Relaxed crystal structures

Cs3Tl2I7 (I4/mmm), relaxed in r2SCAN:
{"group": "I4/mmm", "cell": {"a": 6.152, "c": 31.928}, "sites": [["Cs", "2a", 0, 0, 0], ["Cs", "4e", 0, 0, 0.18], ["Tl", "4e", 0, 0, 0.3988], ["I", "2b", 0, 0, 0.5], ["I", "4e", 0, 0, 0.3005], ["I", "8g", 0, 0.5, 0.0965]]}

Rb3Hg2Cl7 (I4/mmm), relaxed in r2SCAN:
{"group": "I4/mmm", "cell": {"a": 5.327, "c": 26.376}, "sites": [["Rb", "2a", 0, 0, 0], ["Rb", "4e", 0, 0, 0.1776], ["Hg", "4e", 0, 0, 0.399], ["Cl", "2b", 0, 0, 0.5], ["Cl", "4e", 0, 0, 0.3014], ["Cl", "8g", 0, 0.5, 0.0952]]}

Cs3In2Br7 (I4/mmm), relaxed in r2SCAN:
{"group": "I4/mmm", "cell": {"a": 5.67, "c": 29.424}, "sites": [["Cs", "2a", 0, 0, 0], ["Cs", "4e", 0, 0, 0.1813], ["In", "4e", 0, 0, 0.4014], ["Br", "2b", 0, 0, 0.5], ["Br", "4e", 0, 0, 0.3045], ["Br", "8g", 0, 0.5, 0.0962]]}
